Relaxed structures: Fm-3m BaSe(100) on C2/c NdNbO4(110)

3 cells of BaSe(100) on 2 of NdNbO4(110), with [001] along [1-10]; the film is strained by +1.9% and −3.2% in the plane and +0.5% along its normal. The learned potential PET-MAD placed the film on the substrate, for up to three pairs of terminations. DFT then relaxed up to 6 Å on each side of the interface, with the rest of the substrate held and the rest of the film rigid, and the same atoms of each slab alone.

The interface (18 Ba, 16 Nb, 16 Nd, 64 O and 18 Se atoms), relaxed in r2SCAN+rVV10:
132
Lattice="-2.3752 6.2661 0 -7.9384 -6.2661 0 0 0 51.2" pbc="T T F"
O -6.175 0.091 6.568
O -1.019 0.091 6.568
Nd -7.725 -1.774 6.885
Nd -2.568 -1.774 6.885
O -6.836 -3.953 7.212
O -4.055 2.313 7.212
O -6.567 2.91 7.543
O -1.41 2.91 7.543
Nb -8.024 -5.28 7.858
Nb -5.243 0.986 7.858
O -9.079 -0.371 8.164
O -3.922 -0.371 8.164
O -6.577 -1.803 8.811
O -3.796 4.463 8.811
Nb -5.378 -3.262 9.023
Nb -2.597 3.004 9.023
O -6.349 1.111 9.44
O -1.192 1.111 9.44
O -6.508 -4.477 9.954
O -3.726 1.789 9.954
O -4.258 -2.521 10.302
O -1.476 3.745 10.302
Nd -8.014 -0.468 10.376
Nd -2.858 -0.468 10.376
Nd -8.211 -4.115 11.717
Nd -5.43 2.151 11.717
O -6.818 -2.094 11.772
O -4.037 4.173 11.772
O -9.649 -0.109 12.198
O -4.493 -0.109 12.198
O -7.071 0.552 12.517
O -1.914 0.552 12.517
Nb -5.633 -1.413 13.021
Nb -2.851 4.854 13.021
O -4.448 -2.814 13.265
O -1.666 3.452 13.265
O -7.021 -4.146 13.806
O -4.24 2.12 13.806
Nb -8.211 0.719 14.05
Nb -3.055 0.719 14.05
O -6.774 -1.245 14.554
O -1.617 -1.245 14.554
O -9.352 -0.585 14.872
O -4.195 -0.585 14.872
O -7.026 1.4 15.299
O -1.869 1.4 15.299
Nd -8.415 -2.845 15.354
Nd -5.633 3.421 15.354
Nd -5.836 -0.217 16.622
Nd -0.679 -0.216 16.622
O -7.225 -4.461 16.678
O -4.443 1.805 16.678
O -4.899 -2.476 17.104
O -2.117 3.79 17.104
O -7.477 -1.816 17.423
O -2.321 -1.816 17.423
Nb -6.039 -3.78 17.927
Nb -3.258 2.486 17.927
O -7.229 1.085 18.171
O -2.073 1.084 18.171
O -9.803 -0.248 18.712
O -4.646 -0.247 18.712
Nb -8.618 -1.649 18.955
Nb -3.461 -1.649 18.955
O -7.18 -3.613 19.459
O -4.398 2.653 19.459
O -4.602 -2.953 19.778
O -1.82 3.313 19.778
O -7.453 -0.962 20.204
O -2.282 -0.992 20.235
Nd -0.888 1.04 20.275
Nd -6.057 1.077 20.257
Nd -6.292 -2.599 21.541
O -4.903 -0.605 21.535
O -10.025 -0.555 21.633
Nd -3.397 3.646 21.559
O -2.588 1.373 21.902
O -7.7 1.469 21.997
O -5.118 2.166 22.29
O -7.867 -4.18 22.588
Nb -3.663 0.075 22.715
Nb -8.849 0.193 22.859
O -7.636 -1.217 23.071
O -2.393 -1.248 23.133
O -5.08 -2.564 23.623
O -2.28 3.398 23.822
Nb -6.186 2.307 23.878
O -4.666 0.432 24.243
Nb -0.867 2.206 24.313
O -9.904 0.268 24.411
O -7.242 1.006 24.729
Nd -6.29 -1.123 24.961
Nd -3.558 4.85 25.09
O -1.883 0.931 25.278
O -5.328 3.144 25.265
O -7.923 -2.927 25.472
Ba -6.568 2.35 27.621
Se -5.386 -0.781 27.814
Ba -2.408 0.7 27.934
Se -3.588 3.808 27.967
Se -7.174 -5.066 28.145
Ba -8.395 -1.91 28.122
Ba -5.378 -0.7 31.247
Se -6.545 2.433 31.174
Ba -7.202 -4.911 31.302
Se -8.405 -1.797 31.333
Se -2.396 0.454 31.257
Ba -3.583 3.579 31.289
Se -7.242 -4.857 34.584
Ba -8.43 -1.724 34.584
Se -5.388 -0.68 34.584
Ba -2.346 0.364 34.584
Ba -6.575 2.453 34.584
Se -3.533 3.497 34.584
Ba -7.242 -4.857 37.905
Se -8.43 -1.724 37.905
Ba -5.388 -0.68 37.905
Se -2.346 0.364 37.905
Se -6.575 2.453 37.905
Ba -3.533 3.497 37.905
Se -7.239 -4.854 41.226
Ba -8.428 -1.722 41.23
Se -5.384 -0.677 41.226
Ba -2.344 0.367 41.23
Ba -6.574 2.456 41.23
Se -3.53 3.501 41.226
Ba -7.239 -4.857 44.47
Se -8.426 -1.723 44.492
Ba -5.385 -0.679 44.47
Se -2.342 0.365 44.492
Se -6.571 2.454 44.492
Ba -3.53 3.498 44.47

The strained slab of Fm-3m BaSe(100) alone (18 Ba and 18 Se atoms), relaxed in r2SCAN+rVV10:
36
Lattice="-2.3752 6.2661 0 -7.9384 -6.2661 0 0 0 30.24" pbc="T T F"
Se -7.257 -4.881 6.872
Ba -8.442 -1.751 6.892
Se -5.4 -0.704 6.871
Ba -2.36 0.342 6.892
Ba -6.589 2.427 6.896
Se -3.545 3.472 6.871
Ba -7.259 -4.882 10.134
Se -8.445 -1.746 10.139
Ba -5.403 -0.705 10.134
Se -2.36 0.338 10.139
Se -6.59 2.43 10.141
Ba -3.548 3.472 10.133
Se -7.258 -4.883 13.462
Ba -8.446 -1.75 13.462
Se -5.404 -0.706 13.462
Ba -2.362 0.338 13.462
Ba -6.591 2.427 13.462
Se -3.549 3.471 13.462
Ba -7.258 -4.883 16.783
Se -8.446 -1.75 16.783
Ba -5.404 -0.706 16.783
Se -2.362 0.338 16.783
Se -6.591 2.427 16.783
Ba -3.549 3.471 16.783
Se -7.255 -4.88 20.104
Ba -8.444 -1.748 20.108
Se -5.4 -0.703 20.104
Ba -2.36 0.341 20.108
Ba -6.59 2.43 20.108
Se -3.546 3.475 20.104
Ba -7.255 -4.883 23.348
Ba -5.4 -0.706 23.348
Ba -3.546 3.472 23.348
Se -8.442 -1.749 23.369
Se -2.358 0.339 23.369
Se -6.587 2.428 23.369
